Relaxed point defects in GeN2 (Pa-3)

Each is one defect in a periodic cell, named by the atoms that it adds and removes. Nearby atoms may have rearranged, and its site needn't be the most stable one. Unless it was free, the lattice is the bulk crystal's, which may come from another functional.

Li in place of one Ge atom (Ge35LiN72, charge -3), loosely relaxed in r2SCAN:
108
Lattice="0 -4.6783 -9.3565 -9.3565 0 4.6783 -4.6783 9.3565 0" pbc="T T T"
N -2.765 -2.759 -7.427
N -4.256 -0.426 -7.432
N -4.234 4.229 -7.385
Ge -6.987 4.664 -7.066
Ge -4.678 -2.347 -7.016
Ge -2.335 -0.003 -7.027
Ge -4.662 2.382 -7.046
N -5.093 -4.261 -6.604
N -6.596 -1.91 -6.609
N -1.926 -1.921 -6.588
N -5.092 0.422 -6.601
N -6.594 2.744 -6.588
N -5.084 5.075 -6.572
N -7.385 -4.236 -5.124
N -8.953 -1.895 -5.087
N -4.256 -1.924 -5.093
N -7.428 0.419 -5.097
N -2.756 0.416 -5.102
N -4.255 2.745 -5.086
N -8.926 2.751 -5.1
N -7.432 5.092 -5.103
Ge -7.047 -2.391 -4.692
Ge -2.331 -2.342 -4.679
Ge -9.358 -0.004 -4.678
Ge -4.675 -0.007 -4.679
Ge -7.01 2.335 -4.681
Ge -11.738 2.367 -4.69
Ge -9.355 4.677 -4.682
Ge -4.674 4.68 -4.682
N -11.281 -0.419 -4.262
N -6.595 -0.432 -4.263
N -1.921 -0.428 -4.267
N -9.775 1.921 -4.265
N -11.246 4.271 -4.278
N -6.601 4.254 -4.253
N -5.09 -2.757 -4.249
N -9.798 -2.712 -4.238
N -5.093 1.912 -4.248
N -5.092 6.603 -4.248
N -7.434 -2.762 -2.76
N -8.925 -0.415 -2.754
N -4.248 -0.417 -2.759
N -12.102 1.908 -2.76
N -7.432 1.919 -2.76
N -2.767 1.927 -2.761
N -8.931 4.26 -2.753
N -4.261 4.254 -2.762
N -7.43 6.598 -2.757
Ge -9.367 -2.374 -2.39
Ge -11.744 4.662 -2.369
Ge -7.015 -0.008 -2.347
Ge -2.288 0.009 -2.311
Ge -9.36 2.338 -2.349
Ge -4.672 2.335 -2.332
Ge -7.014 4.682 -2.333
Ge -9.352 7.016 -2.34
Ge -4.665 7.046 -2.292
N -6.598 -1.925 -1.923
N -9.767 0.418 -1.92
N -5.1 0.415 -1.926
N -11.264 2.746 -1.922
N -6.598 2.756 -1.919
N -1.929 2.766 -1.922
N -9.783 5.093 -1.921
N -5.103 5.087 -1.927
N -6.595 7.436 -1.919
N -8.939 -1.929 -0.435
N -7.427 0.42 -0.428
N -2.784 0.407 -0.403
N -8.936 2.761 -0.434
N -4.253 2.754 -0.417
N -12.107 5.103 -0.413
N -7.435 5.107 -0.418
N -2.754 5.098 -0.422
N -8.943 7.429 -0.429
N -4.231 7.386 -0.444
Ge -9.353 -0.006 0
Ge -4.674 -0.005 0.003
Ge -11.692 2.338 -0.003
Ge -7.019 2.338 0.003
Ge -2.29 2.31 0.012
Ge -9.354 4.68 -0.001
Ge -4.675 4.679 -0.002
Ge -11.7 7.016 0
Ge -6.985 7.067 0.012
N -6.597 -0.419 0.422
N -9.774 1.928 0.405
N -5.101 1.924 0.419
N -11.272 4.26 0.422
N -6.604 4.254 0.416
N -9.776 6.596 0.414
N -5.076 6.57 0.404
N -6.646 8.914 0.442
N -8.946 -0.402 1.892
N -7.436 1.93 1.909
N -8.938 4.253 1.92
N -12.104 6.598 1.91
N -7.434 6.585 1.93
N -8.935 8.934 1.924
Ge -11.694 4.68 2.344
Ge -7.015 4.676 2.338
Ge -9.354 7.022 2.336
Ge -7.042 0.012 2.384
Ge -9.367 2.294 2.363
N -9.797 0.445 2.703
N -11.266 7.436 2.748
N -9.774 5.101 2.752
Li -9.354 0.001 4.677

Li in place of one Ge atom (Ge35LiN72, charge -1, atomic moments summing to 1.5 μB), loosely relaxed in r2SCAN:
108
Lattice="0 -4.6783 -9.3565 -9.3565 0 4.6783 -4.6783 9.3565 0" pbc="T T T"
N -2.759 -2.761 -7.432
N -4.258 -0.423 -7.434
N -4.246 4.24 -7.383
Ge -6.996 4.667 -7.051
Ge -4.676 -2.345 -7.016
Ge -2.338 -0.003 -7.023
Ge -4.671 2.363 -7.036
N -5.089 -4.261 -6.604
N -6.595 -1.913 -6.604
N -1.922 -1.923 -6.595
N -5.092 0.42 -6.603
N -6.598 2.747 -6.595
N -5.079 5.075 -6.584
N -7.382 -4.247 -5.114
N -8.954 -1.906 -5.081
N -4.258 -1.924 -5.095
N -7.43 0.417 -5.095
N -2.758 0.418 -5.101
N -4.259 2.75 -5.086
N -8.934 2.751 -5.099
N -7.428 5.093 -5.103
Ge -7.033 -2.372 -4.684
Ge -2.333 -2.339 -4.682
Ge -9.356 0.007 -4.68
Ge -4.675 -0.005 -4.681
Ge -7.011 2.338 -4.683
Ge -11.723 2.36 -4.686
Ge -9.344 4.679 -4.683
Ge -4.671 4.676 -4.67
N -5.089 -2.758 -4.255
N -11.276 -0.416 -4.261
N -6.597 -0.427 -4.261
N -1.921 -0.423 -4.268
N -9.776 1.923 -4.265
N -5.095 1.915 -4.254
N -11.257 4.273 -4.277
N -6.598 4.256 -4.26
N -5.092 6.6 -4.257
N -9.787 -2.708 -4.25
N -7.433 -2.759 -2.757
N -8.932 -0.414 -2.756
N -4.253 -0.419 -2.758
N -12.106 1.914 -2.76
N -7.432 1.919 -2.76
N -2.762 1.924 -2.759
N -8.935 4.26 -2.755
N -4.262 4.258 -2.756
N -7.431 6.598 -2.76
Ge -9.359 -2.36 -2.373
Ge -11.725 4.672 -2.358
Ge -7.017 -0.005 -2.344
Ge -2.305 0.002 -2.322
Ge -9.358 2.34 -2.345
Ge -4.672 2.334 -2.336
Ge -7.014 4.679 -2.338
Ge -9.354 7.016 -2.341
Ge -4.67 7.035 -2.308
N -6.598 -1.923 -1.92
N -9.768 0.417 -1.923
N -5.096 0.415 -1.926
N -11.268 2.75 -1.922
N -6.597 2.756 -1.92
N -1.924 2.76 -1.921
N -9.777 5.094 -1.923
N -5.098 5.089 -1.924
N -6.596 7.433 -1.923
N -8.94 -1.927 -0.423
N -7.431 0.418 -0.422
N -2.771 0.402 -0.403
N -8.935 2.758 -0.426
N -4.254 2.752 -0.416
N -12.109 5.098 -0.412
N -7.434 5.102 -0.42
N -2.754 5.09 -0.419
N -8.942 7.431 -0.426
N -4.243 7.383 -0.431
Ge -9.358 -0.003 -0.01
Ge -4.685 -0.004 0.001
Ge -11.693 2.338 -0.001
Ge -7.019 2.336 0.002
Ge -2.307 2.315 0.005
Ge -9.355 4.679 0
Ge -4.674 4.668 0
Ge -11.698 7.014 0.002
Ge -6.997 7.047 0.004
N -6.601 -0.419 0.422
N -9.771 1.924 0.406
N -5.097 1.923 0.418
N -11.272 4.258 0.421
N -6.601 4.257 0.414
N -9.773 6.598 0.414
N -5.077 6.581 0.4
N -6.647 8.921 0.433
N -8.951 -0.4 1.904
N -7.432 1.927 1.914
N -8.937 4.255 1.922
N -12.107 6.598 1.914
N -7.435 6.587 1.923
N -8.941 8.936 1.922
Ge -11.692 4.678 2.342
Ge -7.015 4.676 2.338
Ge -9.354 7.02 2.335
Ge -7.034 0.007 2.37
Ge -9.359 2.311 2.355
N -9.784 0.435 2.703
N -9.772 5.098 2.753
N -11.27 7.435 2.752
Li -14.031 9.356 4.677

Li in place of one Ge atom (Ge35LiN72, charge +1), loosely relaxed in r2SCAN:
108
Lattice="0 -4.6783 -9.3565 -9.3565 0 4.6783 -4.6783 9.3565 0" pbc="T T T"
N -2.755 -2.757 -7.431
N -4.261 -0.418 -7.431
N -4.256 4.248 -7.383
Ge -4.677 -2.342 -7.016
Ge -2.341 0 -7.021
Ge -4.671 2.358 -7.029
Ge -7 4.668 -7.045
N -5.084 -4.262 -6.605
N -6.597 -1.915 -6.604
N -1.92 -1.922 -6.594
N -5.091 0.421 -6.603
N -6.599 2.749 -6.595
N -5.072 5.073 -6.592
N -7.378 -4.253 -5.109
N -8.956 -1.911 -5.077
N -4.259 -1.923 -5.095
N -7.43 0.414 -5.095
N -2.756 0.418 -5.101
N -8.937 2.75 -5.099
N -4.26 2.753 -5.085
N -7.425 5.092 -5.101
Li -9.352 -4.678 -4.679
Ge -7.026 -2.364 -4.684
Ge -2.334 -2.339 -4.681
Ge -9.355 0.014 -4.683
Ge -4.673 -0.003 -4.679
Ge -7.01 2.337 -4.681
Ge -11.719 2.357 -4.684
Ge -9.338 4.679 -4.683
Ge -4.669 4.674 -4.665
N -5.085 -2.755 -4.259
N -9.778 -2.707 -4.26
N -11.277 -0.412 -4.261
N -6.598 -0.425 -4.263
N -1.921 -0.421 -4.269
N -9.774 1.926 -4.267
N -5.094 1.919 -4.259
N -11.266 4.277 -4.279
N -6.599 4.258 -4.261
N -5.089 6.601 -4.265
N -7.431 -2.756 -2.757
N -8.937 -0.412 -2.755
N -4.257 -0.419 -2.754
N -12.105 1.918 -2.76
N -7.432 1.919 -2.759
N -2.76 1.923 -2.759
N -8.939 4.261 -2.757
N -4.263 4.258 -2.754
N -7.431 6.597 -2.759
Ge -9.357 -2.354 -2.371
Ge -11.717 4.674 -2.352
Ge -7.015 -0.003 -2.344
Ge -2.313 -0.002 -2.328
Ge -9.356 2.344 -2.344
Ge -4.674 2.33 -2.337
Ge -7.015 4.677 -2.336
Ge -9.354 7.016 -2.34
Ge -4.674 7.028 -2.312
N -6.6 -1.923 -1.921
N -9.766 0.415 -1.926
N -5.091 0.414 -1.924
N -11.269 2.751 -1.922
N -6.598 2.756 -1.921
N -1.924 2.756 -1.921
N -9.773 5.094 -1.927
N -5.092 5.086 -1.926
N -6.599 7.43 -1.924
N -8.942 -1.927 -0.417
N -7.431 0.417 -0.419
N -2.763 0.397 -0.4
N -4.256 2.748 -0.414
N -8.936 2.755 -0.422
N -12.109 5.097 -0.412
N -7.433 5.099 -0.418
N -2.752 5.085 -0.42
N -8.946 7.429 -0.42
N -4.253 7.38 -0.422
Ge -9.36 0 -0.016
Ge -4.692 -0.006 0.001
Ge -11.693 2.338 -0.002
Ge -7.021 2.337 0
Ge -2.311 2.318 0.004
Ge -9.357 4.676 -0.002
Ge -4.674 4.661 0.004
Ge -11.696 7.014 0.001
Ge -7.004 7.038 0.002
N -6.605 -0.418 0.421
N -9.77 1.921 0.404
N -5.093 1.924 0.417
N -11.274 4.259 0.42
N -6.6 4.261 0.414
N -9.771 6.597 0.415
N -5.074 6.586 0.396
N -6.652 8.927 0.428
N -8.96 -0.398 1.912
N -7.43 1.926 1.914
N -8.939 4.254 1.923
N -12.11 6.598 1.914
N -7.433 6.589 1.924
N -8.947 8.937 1.923
Ge -9.357 2.316 2.348
Ge -11.689 4.676 2.339
Ge -7.014 4.676 2.338
Ge -9.354 7.018 2.336
Ge -7.032 0.007 2.365
N -9.775 0.427 2.704
N -9.768 5.093 2.751
N -11.275 7.432 2.751

Li in place of one Ge atom (Ge35LiN72, charge -2, atomic moments summing to 0.8 μB), loosely relaxed in r2SCAN:
108
Lattice="0 -4.6783 -9.3565 -9.3565 0 4.6783 -4.6783 9.3565 0" pbc="T T T"
N -2.759 -2.761 -7.432
N -4.255 -0.424 -7.433
N -4.233 4.229 -7.39
Ge -6.984 4.665 -7.057
Ge -4.673 -2.349 -7.018
Ge -2.332 -0.007 -7.024
Ge -4.656 2.378 -7.037
N -5.09 -4.267 -6.607
N -6.593 -1.918 -6.609
N -1.921 -1.925 -6.593
N -5.09 0.423 -6.602
N -6.592 2.742 -6.594
N -5.079 5.074 -6.577
N -7.381 -4.254 -5.119
N -8.95 -1.91 -5.089
N -4.252 -1.928 -5.096
N -7.426 0.41 -5.097
N -2.754 0.411 -5.105
N -8.927 2.743 -5.101
N -4.254 2.742 -5.085
N -7.428 5.089 -5.103
Ge -7.034 -2.387 -4.689
Ge -2.325 -2.346 -4.681
Ge -9.351 -0.004 -4.681
Ge -4.669 -0.01 -4.681
Ge -7.006 2.333 -4.684
Ge -11.723 2.359 -4.688
Ge -9.344 4.673 -4.686
Ge -4.672 4.675 -4.684
N -5.085 -2.762 -4.256
N -11.273 -0.422 -4.264
N -6.592 -0.436 -4.264
N -1.919 -0.433 -4.273
N -9.773 1.915 -4.267
N -5.093 1.908 -4.251
N -6.599 4.25 -4.255
N -11.247 4.266 -4.279
N -5.087 6.597 -4.253
N -9.788 -2.708 -4.246
N -7.429 -2.766 -2.762
N -8.924 -0.422 -2.759
N -4.246 -0.423 -2.759
N -12.096 1.907 -2.763
N -7.429 1.914 -2.762
N -2.765 1.922 -2.761
N -8.932 4.255 -2.757
N -4.259 4.251 -2.762
N -7.429 6.593 -2.76
Ge -9.358 -2.374 -2.377
Ge -11.738 4.659 -2.36
Ge -7.011 -0.013 -2.345
Ge -2.286 0.003 -2.324
Ge -9.355 2.334 -2.346
Ge -4.671 2.328 -2.339
Ge -7.012 4.677 -2.338
Ge -9.35 7.011 -2.341
Ge -4.667 7.038 -2.311
N -6.595 -1.929 -1.924
N -9.763 0.411 -1.925
N -5.093 0.41 -1.926
N -11.259 2.742 -1.923
N -6.596 2.751 -1.921
N -1.928 2.758 -1.923
N -9.778 5.088 -1.924
N -5.096 5.084 -1.926
N -6.595 7.43 -1.923
N -8.933 -1.934 -0.434
N -7.424 0.415 -0.428
N -2.774 0.397 -0.404
N -4.252 2.749 -0.417
N -8.934 2.754 -0.432
N -12.105 5.097 -0.412
N -7.432 5.101 -0.419
N -2.752 5.085 -0.421
N -8.939 7.426 -0.426
N -4.236 7.372 -0.442
Ge -9.351 -0.012 -0.003
Ge -4.678 -0.01 0
Ge -11.692 2.333 -0.004
Ge -7.019 2.332 0
Ge -2.301 2.306 0.005
Ge -9.354 4.673 -0.002
Ge -4.674 4.668 -0.002
Ge -11.697 7.01 -0.002
Ge -6.99 7.052 0.002
N -6.595 -0.424 0.419
N -9.773 1.921 0.402
N -5.097 1.92 0.416
N -11.269 4.254 0.42
N -6.599 4.254 0.414
N -9.771 6.591 0.414
N -5.073 6.576 0.404
N -6.642 8.918 0.435
N -8.946 -0.409 1.891
N -7.431 1.923 1.908
N -8.935 4.245 1.92
N -12.103 6.591 1.91
N -7.43 6.581 1.924
N -8.934 8.932 1.92
Ge -11.691 4.673 2.339
Ge -7.012 4.67 2.337
Ge -9.35 7.016 2.334
Ge -7.042 0.001 2.373
Ge -9.365 2.288 2.353
N -9.791 0.437 2.703
N -11.265 7.428 2.749
N -9.77 5.092 2.751
Li -14.028 9.353 4.674

Li in place of one Ge atom (Ge35LiN72, atomic moments summing to 0.8 μB), loosely relaxed in r2SCAN:
108
Lattice="0 -4.6783 -9.3565 -9.3565 0 4.6783 -4.6783 9.3565 0" pbc="T T T"
N -2.752 -2.761 -7.431
N -4.256 -0.423 -7.432
N -4.247 4.239 -7.386
Ge -4.673 -2.347 -7.018
Ge -2.335 -0.004 -7.024
Ge -4.664 2.36 -7.034
Ge -6.993 4.666 -7.047
N -5.084 -4.268 -6.606
N -6.592 -1.92 -6.606
N -1.919 -1.925 -6.593
N -5.089 0.418 -6.603
N -6.595 2.744 -6.596
N -5.072 5.073 -6.588
N -7.377 -4.257 -5.113
N -8.952 -1.913 -5.084
N -4.255 -1.929 -5.097
N -7.427 0.41 -5.097
N -2.753 0.412 -5.104
N -8.932 2.745 -5.101
N -4.256 2.746 -5.088
N -7.423 5.088 -5.102
Ge -7.028 -2.371 -4.686
Ge -2.327 -2.344 -4.681
Ge -9.352 0.005 -4.683
Ge -4.669 -0.009 -4.682
Ge -7.006 2.332 -4.682
Ge -11.719 2.352 -4.688
Ge -9.336 4.672 -4.685
Ge -4.668 4.67 -4.672
N -5.083 -2.763 -4.26
N -9.778 -2.709 -4.255
N -11.274 -0.417 -4.264
N -6.593 -0.431 -4.265
N -1.918 -0.428 -4.272
N -9.773 1.92 -4.268
N -5.091 1.911 -4.257
N -11.26 4.27 -4.282
N -6.597 4.251 -4.259
N -5.085 6.595 -4.261
N -7.427 -2.762 -2.76
N -8.93 -0.417 -2.759
N -4.252 -0.424 -2.757
N -12.1 1.912 -2.763
N -7.428 1.915 -2.761
N -2.759 1.917 -2.761
N -8.935 4.257 -2.76
N -4.258 4.25 -2.759
N -7.429 6.591 -2.761
Ge -9.356 -2.359 -2.374
Ge -11.72 4.668 -2.356
Ge -7.012 -0.009 -2.346
Ge -2.303 -0.006 -2.329
Ge -9.354 2.338 -2.345
Ge -4.671 2.325 -2.339
Ge -7.011 4.673 -2.337
Ge -9.35 7.011 -2.341
Ge -4.67 7.025 -2.313
N -6.596 -1.928 -1.923
N -9.763 0.412 -1.927
N -5.089 0.408 -1.924
N -11.265 2.747 -1.924
N -6.595 2.751 -1.921
N -1.924 2.752 -1.923
N -9.772 5.089 -1.926
N -5.091 5.08 -1.926
N -6.598 7.425 -1.925
N -8.937 -1.933 -0.426
N -7.426 0.414 -0.424
N -2.762 0.393 -0.401
N -4.251 2.745 -0.416
N -8.933 2.752 -0.427
N -12.106 5.093 -0.414
N -7.43 5.096 -0.418
N -2.752 5.081 -0.422
N -8.941 7.426 -0.423
N -4.246 7.373 -0.432
Ge -9.355 -0.007 -0.015
Ge -4.688 -0.01 0
Ge -11.69 2.333 -0.004
Ge -7.019 2.333 0
Ge -2.305 2.313 0.005
Ge -9.354 4.672 -0.001
Ge -4.673 4.66 0.001
Ge -11.695 7.008 -0.002
Ge -6.997 7.036 0
N -6.6 -0.423 0.418
N -9.768 1.918 0.404
N -5.091 1.919 0.416
N -11.271 4.253 0.418
N -6.597 4.255 0.414
N -9.768 6.592 0.414
N -5.071 6.579 0.399
N -6.647 8.922 0.428
N -8.955 -0.407 1.902
N -7.426 1.921 1.911
N -8.936 4.248 1.921
N -12.106 6.591 1.909
N -7.429 6.585 1.922
N -8.942 8.932 1.92
Ge -9.355 2.306 2.349
Ge -11.686 4.67 2.338
Ge -7.012 4.67 2.337
Ge -9.351 7.012 2.334
Ge -7.035 0 2.363
N -9.778 0.428 2.701
N -11.273 7.427 2.747
N -9.768 5.09 2.751
Li -14.028 9.351 4.674
